Relaxed surfaces of CeCuIn (P-62m)

Miller indices refer to the conventional cell with roughly a = 7.5 Å, c = 4.2 Å. A slab's termination, or an adsorbate's site, needn't be the most stable one. Unless it was free, the lattice is the bulk crystal's, which may come from another functional.

A (11-21) slab (12 Ce, 12 Cu and 12 In atoms, net moment 9.9 μB), relaxed in r2SCAN with the first 18 atoms held:
36
Lattice="8.5652 0 0 -1.0626 8.499 0 0 0 25.4325" pbc="T T F"
In 3.501 3.966 10.594
Cu 5.356 6.067 10.631
Ce 1.34 1.518 11.093
In 6.711 0.261 11.351
In -0.574 6.691 11.351
Ce 6.696 3.533 11.803
Ce 2.675 7.083 11.803
Cu 4.283 1.617 12.034
Cu 1.073 4.45 12.034
Cu 0 0 13.436
In 5.648 6.398 13.399
Ce 3.487 3.95 13.898
In 2.636 0.624 14.155
In 0.292 2.693 14.155
Ce 5.885 1.016 14.607
Ce 0.278 5.965 14.607
Cu 6.429 4.049 14.838
Cu 3.22 6.882 14.838
In 1.428 1.617 7.854
Cu 3.171 3.592 8.007
Ce 6.734 7.628 8.379
In 5.807 4.261 8.483
In 3.508 6.291 8.483
Ce 4.599 1.079 8.891
Ce 0.5 4.697 8.891
Cu 7.553 2.075 9.183
Cu 1.122 7.752 9.183
Cu 2.148 2.433 16.181
In 0.292 0.33 16.356
Ce 5.598 6.341 16.674
In 4.696 3.071 17.034
In 2.464 5.04 17.034
Cu 6.275 0.822 17.335
Cu 0.037 6.328 17.335
Ce 8.023 3.34 17.375
Ce 2.319 8.375 17.375

A (11-21) slab (24 Ce, 24 Cu and 24 In atoms, net moment 34.1 μB), relaxed in r2SCAN with the first 30 atoms held:
72
Lattice="8.5652 0 0 2.1252 16.9981 0 0 0 26.8347" pbc="T T F"
In 0.489 1.808 11.351
In 7.773 8.238 11.351
In 1.552 10.307 11.351
In 8.836 16.737 11.351
Ce 3.738 1.416 11.803
Ce 7.759 4.966 11.803
Ce 4.801 9.915 11.803
Ce 8.821 13.465 11.803
Cu 2.136 4.049 12.034
Cu 5.345 6.882 12.034
Cu 3.199 12.548 12.034
Cu 6.408 15.381 12.034
Cu 0 0 13.436
In 6.711 2.101 13.399
Cu 1.063 8.499 13.436
In 7.773 10.6 13.399
Ce 4.55 4.549 13.898
Ce 5.612 13.048 13.898
In 1.355 5.806 14.155
In 3.698 7.875 14.155
In 2.417 14.305 14.155
In 4.761 16.374 14.155
Ce 1.34 2.534 14.607
Ce 6.947 7.483 14.607
Ce 2.403 11.033 14.607
Ce 8.01 15.982 14.607
Cu 4.283 1.617 14.838
Cu 7.492 4.45 14.838
Cu 5.345 10.116 14.838
Cu 8.554 12.949 14.838
In 3.589 15.366 7.906
Cu 5.32 13.369 8.053
Ce 7.851 0.868 8.401
Ce 8.898 9.293 8.421
In 6.895 4.16 8.541
In 5.69 10.687 8.462
In 7.966 12.685 8.497
In 4.644 2.161 8.575
Ce 2.66 12.305 8.894
Ce 6.746 15.852 8.893
Ce 1.62 3.794 9.012
Ce 5.622 7.402 9.004
Cu 2.238 0.741 9.188
Cu 9.709 14.9 9.191
Cu 8.474 6.372 9.328
Cu 3.289 9.347 9.302
In 4.579 4.527 10.541
Cu 7.501 10.9 10.646
Cu 6.444 2.417 10.704
In 5.652 12.995 10.663
Ce 2.41 7.002 11.093
Ce 3.462 15.479 11.168
Cu 3.215 6.052 16.178
Cu 4.276 14.559 16.219
In 1.346 8.122 16.349
In 2.46 16.663 16.377
Ce 6.695 2.171 16.663
Ce 7.708 10.604 16.661
In 6.937 14.037 16.946
In 3.538 3.449 17.019
In 5.766 5.415 17.035
In 4.466 11.847 16.982
Cu 2.092 10.584 17.295
Cu 8.492 16.238 17.288
Ce 3.425 0.125 17.434
Cu 1.145 2.147 17.366
Ce 9.101 5.129 17.372
Cu 7.348 7.617 17.355
Ce 4.44 8.56 17.408
Ce 10.172 13.626 17.475
Cu 6.332 12.275 18.742
In 4.58 14.25 18.966

A (20-21) slab (12 Ce, 12 Cu and 12 In atoms, net moment 16.5 μB), relaxed in r2SCAN with the first 15 atoms held:
36
Lattice="7.4146 0 0 3.7073 10.7135 0 0 0 25.0035" pbc="T T F"
Cu 0 0 10.788
Ce 4.318 0 10.788
In 6.512 2.653 10.822
In 2.805 8.06 10.755
Ce 8.963 5.04 11.212
Cu 7.415 7.714 11.217
In 1.805 1.716 12.073
Cu 3.707 6.432 12.93
Ce 5.256 9.106 12.935
In 6.512 0.779 13.325
Ce 4.318 3.432 13.358
Cu 7.415 3.432 13.358
In 6.512 6.085 13.392
Cu 3.707 0.433 13.787
Ce 8.963 8.472 13.782
Ce 5.371 2.458 7.865
In 2.818 4.673 8.089
Cu 7.568 10.415 8.106
Ce 8.034 7.262 8.176
In 10.263 9.949 8.179
Cu 3.625 7.224 8.373
Ce 1.555 1.619 8.651
Cu 7.572 4.323 8.776
In 5.496 8.983 9.377
Cu 3.685 2.965 10.272
Ce 5.241 5.651 10.309
In 1.81 5.164 14.737
Ce 1.553 1.829 15.48
Cu 3.783 9.793 15.565
Cu 7.433 6.92 15.803
Cu 3.849 3.779 16.031
In 6.576 4.255 15.952
Ce 4.374 6.861 15.997
In 6.504 9.537 16.027
Ce 5.362 1.129 16.291
In 9.117 8.582 17.049

A (10-11) slab (18 Ce, 18 Cu and 18 In atoms, net moment 22.9 μB), relaxed in r2SCAN with the first 20 atoms held:
54
Lattice="8.5652 0 0 2.1467 13.3681 0 0 0 26.2779" pbc="T T F"
In 7.21 5.572 11.356
In 4.001 12.256 11.356
Ce 4.827 0.6 11.65
Ce 1.618 7.284 11.65
In 8.076 0.766 12.224
In 4.867 7.45 12.224
Cu 6.429 3.087 12.545
Cu 3.22 9.771 12.545
Cu 2.147 1.031 13.139
Ce 0.806 3.822 13.139
Cu 7.503 7.715 13.139
Ce 6.162 10.506 13.139
Cu 3.22 5.659 13.733
Cu 8.576 12.343 13.733
In 4.001 2.922 14.054
In 9.357 9.606 14.054
Ce 6.162 5.354 14.628
Ce 2.953 12.038 14.628
In 9.357 6.603 14.922
In 6.148 13.287 14.922
In 5.297 4.608 8.016
Ce 8.142 6.357 8.243
Ce 5.086 13.203 8.354
In 2.896 6.366 8.711
In 8.36 13.182 8.774
Cu 4.575 2.147 9.13
Cu 9.834 8.548 9.203
Ce 7.464 2.781 9.483
Cu 0.15 0.013 9.62
Ce 4.155 9.504 9.567
Cu 5.427 6.752 9.657
Cu 6.532 11.361 10.137
Cu 1.163 4.684 10.199
In 7.243 8.681 10.34
In 1.926 1.998 10.419
Ce 9.438 11.005 11.011
Ce 4.044 4.329 11.097
Ce 6.961 1.608 15.191
Ce 3.713 8.263 15.265
In 1.55 1.825 15.895
In 6.889 8.492 15.905
Cu 8.504 4.084 16.117
Cu 5.238 10.738 16.105
Cu 4.176 2.05 16.619
Cu 9.558 8.663 16.646
Ce 2.847 4.754 16.7
Ce 8.156 11.348 16.796
Cu 5.381 6.4 17.052
Cu 10.473 13.203 17.175
In 2.709 10.48 17.51
In 6.077 3.777 17.557
Ce 8.144 6.385 17.977
Ce 4.804 13.027 17.989
In 5.871 0.797 18.264

A (21-31) slab (15 Ce, 15 Cu and 15 In atoms, net moment 20.5 μB), relaxed in r2SCAN with the first 18 atoms held:
45
Lattice="8.5652 0 0 1.0841 11.2848 0 0 0 26.4927" pbc="T T F"
Ce 7.78 10.046 11.48
Ce 3.487 0.889 11.666
Cu 6.429 1.835 11.662
Cu 4.293 6.105 12.014
In 4.585 8.892 12.042
Cu 2.157 10.375 12.366
In 2.439 4.061 12.501
In 6.929 6.888 12.556
Ce 1.613 7.38 12.896
Ce 0.278 1.813 13.592
Ce 5.634 3.942 13.779
Cu 8.576 4.887 13.774
Cu 6.44 9.157 14.126
In 5.648 0.66 14.154
Cu 3.22 2.143 14.478
In 4.585 7.113 14.613
In 9.076 9.94 14.668
Ce 3.759 10.432 15.009
Cu 9.604 11.089 8.199
In 7.795 9.242 8.319
In 2.473 0.647 8.453
Ce 5.774 1.165 8.676
Ce 5.639 7.024 9.448
Ce 2.434 8.977 9.464
Cu 5.4 10.05 9.535
In 2.432 5.735 9.901
Cu 2.271 2.947 9.962
Cu 8.6 7.343 10.195
In 0.278 1.095 10.445
In 4.814 3.865 10.363
Ce 8.06 4.38 10.763
Ce 2.45 4.842 15.781
Ce 7.786 6.956 15.829
Cu 2.197 8.001 15.948
Cu 7.483 0.928 16.183
In 7.843 3.683 16.383
Cu 5.436 5.06 16.458
In 1.497 1.701 16.813
In 6.677 10.179 16.84
Ce 4.804 2.124 17.121
Cu 4.141 10.829 17.689
Ce 4.561 7.686 17.77
Ce 1.222 10.079 17.976
In 1.397 6.757 18.39
Cu 7.671 8.112 18.366

A (30-31) slab (18 Ce, 18 Cu and 18 In atoms, net moment 24.4 μB), relaxed in r2SCAN with the first 21 atoms held:
54
Lattice="7.4146 0 0 3.7073 14.3775 0 0 0 27.0705" pbc="T T F"
Cu 3.707 0.962 11.62
In 1.805 5.755 11.62
Cu 3.707 10.547 11.62
In 6.512 10.289 12.137
Ce 8.963 12.707 12.093
Ce 4.318 7.673 12.578
Cu 7.415 7.673 12.578
In 6.512 5.057 13.019
Ce 1.548 2.639 13.062
Cu 7.415 0.006 13.535
Cu 3.707 4.799 13.535
In 9.219 9.591 13.535
Ce 5.256 2.166 14.008
In 6.512 14.126 14.052
Ce 4.318 11.51 14.493
Cu 7.415 11.51 14.493
In 6.512 8.893 14.934
Ce 8.963 6.475 14.977
Cu 7.415 3.843 15.45
Cu 3.707 8.635 15.45
In 9.219 13.428 15.45
In 5.407 12.451 8.033
Cu 3.88 2.923 8.134
In 6.564 2.606 8.35
Ce 1.54 5.057 8.382
Ce 8.094 14.35 8.716
Cu 3.735 14.331 8.961
In 10.209 11.719 9.144
Ce 5.279 9.339 9.278
In 1.814 1.905 9.615
Cu 7.477 11.544 9.661
Cu 3.723 6.756 9.814
In 6.504 6.417 10.126
Ce 8.962 8.849 10.201
Cu 7.445 3.847 10.68
Ce 4.337 3.898 10.667
In 6.472 1.272 11.137
Ce 5.264 13.22 11.235
In 2.774 3.528 15.913
Ce 5.251 6.03 15.962
Ce 0.636 0.919 16.386
Cu 3.749 0.961 16.399
Ce 8.968 10.304 16.899
In 6.508 12.746 16.975
Cu 3.738 12.385 17.232
Cu 7.579 7.684 17.265
In 5.51 2.929 17.466
Ce 5.289 9.766 17.784
In 2.849 7.422 17.96
Cu 3.639 4.852 18.089
Ce 8.084 4.874 18.305
In 2.854 2.178 18.733
Ce 8.982 14.134 18.679
Cu 7.586 1.913 18.927
